Relaxed point defects in Gd3Y5O12 (P1)

Each is one defect in a periodic cell, named by the atoms that it adds and removes. Nearby atoms may have rearranged, and its site needn't be the most stable one. Unless it was free, the lattice is the bulk crystal's, which may come from another functional.

One interstitial Ag atom (AgGd6O24Y10, net moment 15 μB), relaxed in r2SCAN with the lattice free:
41
Lattice="9.3539 -0.0281 -0.0441 -6.2774 4.3797 7.5757 -9.4112 -0.0678 15.195" pbc="T T T"
O 1.29 0.798 1.711
O -0.918 1.876 3.469
O 3.869 1.966 3.716
Y 6.145 2.067 3.785
O 1.228 0.921 5.279
O -3.493 0.653 5.521
Y 0.009 2.803 5.495
Gd 3.485 0.741 5.635
O -5.24 2.343 7.237
Y -2.938 1.992 7.335
O -0.627 1.683 7.423
O -3.591 0.63 9.031
Y -0.052 3.272 8.96
O -2.384 3.359 9.104
Gd -5.913 1.287 9.186
O 2.163 3.139 9.332
Gd -2.695 1.916 10.882
O -0.354 2.049 10.863
O -5.028 2.362 11.11
Y -6.125 4.25 11.116
Gd -6.302 1.1 12.842
O -2.376 2.881 12.881
Y -0.046 2.785 13.004
O -7.172 3.273 12.967
O 0.831 0.618 13.137
O -5.262 1.788 14.704
Y -5.875 4.06 14.666
Y -2.979 1.963 14.899
Gd -0.067 -0.095 15.116
O -10.033 2.201 15.149
O -3.669 4.161 15.178
O -6.714 3.342 16.621
Y -5.871 1.145 16.794
O -3.546 1.045 16.955
Gd -8.904 2.898 17.018
O -3.811 4.23 18.339
Y -6.067 4.165 18.671
Ag -10.757 4.187 18.773
O -8.213 3.928 19.042
O -11.808 3.242 20.866
O -8.604 4.151 22.206

One interstitial H atom (Gd6HO24Y10, net moment 13 μB), relaxed in r2SCAN with the lattice free:
41
Lattice="9.2473 0.0175 -0.0131 -3.065 8.7724 -0.0066 -6.1594 4.3707 7.5706" pbc="T T T"
O 5.637 4.275 0.002
Gd 6.18 8.739 -0.005
O -0.326 5.164 1.404
Y 3.117 7.694 1.395
O 2.602 3.431 1.487
O 0.77 7.818 1.537
Y 3.472 1.275 1.641
Gd -2.609 5.506 1.63
O 5.798 1.113 1.787
O 5.321 7.528 1.805
O -1.803 9.567 1.753
Gd 0.275 2.997 1.908
O 5.453 4.435 3.222
Gd 0.42 6.305 3.284
O 2.753 6.452 3.272
Y 3.251 4.226 3.501
Y -2.862 8.6 3.52
Y -3.017 2.359 3.592
O -1.807 6.575 3.635
O -3.916 10.566 3.565
O 0.83 10.804 3.742
O 0.984 4.144 3.877
Gd -3.073 5.49 5.196
O 0.82 7.388 5.297
H -5.24 9.276 5.344
O -1.804 9.717 5.256
Y 3.075 7.094 5.409
O -3.999 7.733 5.361
O -6.199 9.461 5.435
Y -3.062 11.635 5.434
O -2.197 3.43 5.548
O 3.936 5.038 5.556
Gd 0.37 9.589 5.617
O 0.85 4.252 7.023
O -2.071 6.24 7.111
Y -2.701 8.492 7.098
O -8.163 11.083 7.177
Y 0.228 6.48 7.401
O -3.676 10.519 7.38
Y -5.911 10.939 7.356
O -6.738 6.59 7.514

One interstitial C atom (CGd12O48Y20, net moment 28 μB), relaxed in r2SCAN with the lattice free:
81
Lattice="6.2437 8.7397 0.0217 -6.1669 4.3433 7.5358 -6.1056 4.3534 22.6422" pbc="T T T"
Gd 0.413 3.02 1.897
Gd 0.413 6.261 3.346
O 2.779 6.445 3.333
O -0.849 1.895 3.452
Y 3.147 10.901 3.812
O 1.054 4.11 3.883
O 0.834 7.303 5.312
O 2.833 9.463 5.532
O -2.19 3.364 5.599
Gd 0.451 9.528 5.673
O -1.894 6.224 7.054
Y -2.629 8.423 7.085
O 1.065 11.049 7.237
Y -2.88 2.078 7.332
Y 0.305 6.412 7.322
O -0.426 8.563 7.657
O -4.231 5 8.041
O -2.216 3.382 9.132
O -3.484 7.73 9.066
O 2.71 9.455 9.062
C -4.77 4.928 9.206
Y -2.409 5.651 9.218
Gd 0.452 9.949 9.228
O -0.183 5.502 9.389
O -0.894 11.809 9.39
O -0.542 8.638 10.81
Y -2.829 8.575 11.102
O 1.308 10.936 11.216
Y 0.183 12.911 11.16
O -2.228 6.391 11.357
O -4.937 5.278 12.816
Gd 0.07 9.797 12.781
O -0.811 11.997 12.948
Y -6.154 7.182 12.982
Y -3.02 11.567 12.984
O -2.167 9.396 13.124
Gd -2.665 5.172 13.225
O -5.244 8.552 14.543
O 1.097 10.548 14.682
Y 0.477 12.808 14.65
O -1.989 6.7 14.814
O -6.762 6.063 14.945
Gd -3.011 8.71 15.134
O -3.602 10.998 15.096
O -3.574 4.211 15.21
Y -6.103 7.597 16.499
O -0.378 12.122 16.611
O -1.732 9.508 16.897
O -3.89 7.487 16.962
Gd -2.598 11.714 17.022
Gd -8.826 6.274 18.397
O -6.459 6.443 18.393
O -3.87 10.6 18.604
Y 0.307 12.958 18.628
Y -2.831 8.563 18.687
Y -6.08 10.878 18.931
O -1.973 12.843 19
O -8.465 7.282 20.412
O -1.754 9.661 20.388
Y -6.136 7.183 20.532
O -3.904 7.629 20.52
Y -3.029 11.54 20.539
O -5.364 5.021 20.589
O -6.444 9.416 20.627
O -5.228 12.071 20.719
O -2.268 12.949 22.096
Y -5.89 10.724 22.424
O -3.62 10.412 22.518
Y -2.813 15.132 22.46
Gd -0.053 12.996 22.551
O -6.766 6.583 22.662
Y -3.038 11.977 24.075
O -6.56 9.374 24.154
O -5.352 12.065 24.221
Gd -8.811 9.919 24.339
Y -5.677 14.303 24.326
O -3.333 14.204 24.492
O -9.816 8.621 25.904
O -7.948 10.88 26.328
O -5.306 15.085 26.415
Gd -9.238 9.772 27.934

One interstitial N atom (Gd12NO48Y20, net moment 27 μB), relaxed in r2SCAN with the lattice free:
81
Lattice="6.1687 8.7757 -0.0402 -6.1428 4.3435 7.5452 -6.126 4.2777 22.6782" pbc="T T T"
Gd 0.387 3.009 1.882
O 2.755 6.472 3.273
O -0.87 1.914 3.465
O 1.025 4.14 3.87
O 0.764 7.317 5.286
O 2.781 9.483 5.42
O -2.181 3.401 5.563
Gd 0.407 9.565 5.593
O -2.048 6.216 7.094
O 1.067 11.176 7.114
Y -2.829 2.045 7.272
Y 0.208 6.455 7.353
O -0.484 8.647 7.565
O 2.733 9.504 8.916
O -3.523 7.784 9.044
Gd 0.472 10.114 9.045
O -2.321 3.377 9.075
Y -2.667 5.596 9.194
O -4.888 5.163 9.289
O -0.877 11.974 9.322
O -0.347 5.464 9.365
O 0.606 8.187 10.205
N -0.603 8.599 10.64
Y -5.982 4.222 11.1
Y -2.916 8.567 11.084
O 1.25 10.971 11.122
O -2.354 6.323 11.319
Gd 0.061 9.841 12.745
O -4.935 5.286 12.823
Y -3.054 11.584 12.943
O -0.842 12.021 12.883
Y -6.14 7.201 12.976
O -2.167 9.405 13.066
Gd -2.699 5.125 13.23
O -5.296 8.6 14.542
O 1.007 10.55 14.62
Y 0.384 12.834 14.604
O -2.051 6.693 14.781
O -6.724 6.075 14.934
Gd -3.058 8.717 15.095
O -3.668 11 15.059
O -3.593 4.159 15.196
Y -6.14 7.621 16.493
O -0.476 12.138 16.575
O -1.804 9.523 16.849
O -3.929 7.485 16.921
Gd -2.737 11.718 17.015
Gd -8.81 6.235 18.372
O -6.463 6.411 18.391
O -3.899 10.49 18.642
Y 0.21 12.947 18.6
Y -2.856 8.544 18.66
Y -6.131 10.728 18.933
O -2.071 12.846 18.965
O -8.474 7.23 20.406
O -1.814 9.635 20.373
Y -6.142 7.146 20.534
O -3.925 7.598 20.481
Y -3.072 11.523 20.529
O -5.3 4.999 20.663
O -6.467 9.354 20.669
O -5.288 12.062 20.69
O -2.236 12.939 22.087
Y -5.93 10.723 22.426
Y -2.865 15.113 22.396
O -3.66 10.415 22.509
Gd -6.164 4.328 22.662
O -6.772 6.582 22.654
O -6.596 9.365 24.139
Y -3.065 11.982 24.054
O -5.391 12.071 24.213
Gd -8.833 9.899 24.312
Y -5.744 14.313 24.288
O -3.401 14.212 24.433
O -9.831 8.582 25.888
Gd -5.722 10.582 25.957
O -7.959 10.85 26.29
Y -9.213 6.468 26.444
O -5.387 15.078 26.378
Gd -9.2 9.747 27.864
Y -8.8 12.758 29.733

One interstitial Mg atom (Gd12MgO48Y20, net moment 30 μB), relaxed in r2SCAN with the lattice free:
81
Lattice="6.1947 8.7686 -0.0004 -6.1621 4.3698 7.5957 -6.1449 4.3727 22.7901" pbc="T T T"
Gd 0.377 3.018 1.913
O 2.752 6.528 3.281
O -0.881 1.861 3.495
O 1.039 4.102 3.952
O 0.858 6.923 5.435
O 2.748 9.478 5.517
O -2.237 3.343 5.623
Gd 0.384 9.485 5.566
O -2.027 6.199 7.177
O 1.046 11.115 7.239
Y 3.283 10.805 7.357
Y 0.201 6.498 7.567
O -0.471 8.601 7.661
O -3.57 7.774 9.046
O -2.312 3.364 9.122
O 2.649 9.463 9.077
Y -2.684 5.574 9.25
Gd 0.435 10.012 9.247
O -4.89 5.165 9.363
O -0.835 11.911 9.416
O -0.312 5.458 9.454
O -0.574 8.677 10.837
Y -2.78 8.619 10.933
Y 0.241 12.95 11.139
O -2.318 6.411 11.321
O 1.282 10.951 11.252
O -4.936 5.256 12.873
Gd -0.024 9.781 12.931
Y -2.969 11.726 13.034
O -0.82 12.008 12.985
Y -6.26 7.058 13.052
O -2.602 9.383 13.056
Mg -4.572 9.463 13.058
Gd -2.675 5.201 13.263
O -5.328 8.604 14.564
O 1.153 10.626 14.672
Y 0.472 12.808 14.715
O -2.036 6.692 14.851
O -6.767 6.059 15.024
O -3.611 11.018 15.187
O -3.544 4.225 15.255
Gd -2.781 8.773 15.319
Y -6.12 7.634 16.577
O -0.378 12.188 16.695
O -3.89 7.563 17.007
O -1.757 9.612 17.116
Gd -2.613 11.772 17.121
Gd -8.829 6.29 18.514
O -6.451 6.499 18.486
Y -5.924 4.257 18.737
O -3.908 10.667 18.687
Y -2.833 8.623 18.798
Y -6.113 10.909 19.001
O -2.002 12.92 19.087
O -8.446 7.33 20.505
O -1.83 9.722 20.527
Y -6.126 7.244 20.634
O -3.908 7.666 20.606
Y -3.028 11.624 20.648
O -6.464 9.479 20.685
O -5.272 5.085 20.772
O -5.219 12.127 20.756
O -2.171 13.018 22.219
Y -9.009 6.432 22.545
Y -5.92 10.827 22.489
O -3.625 10.486 22.618
O -6.727 6.679 22.771
Y -3.032 12.077 24.155
O -5.314 12.166 24.164
O -6.578 9.496 24.274
Gd -8.835 9.97 24.44
Y -5.719 14.354 24.445
O -3.367 14.3 24.596
O -9.816 8.679 26.032
Gd -5.789 10.929 25.964
O -8.007 10.933 26.43
O -5.359 15.252 26.615
Y -3.077 15.329 26.573
Gd -9.189 9.829 28.025
Y -8.837 12.853 29.882
Gd -12.294 8.741 30.361
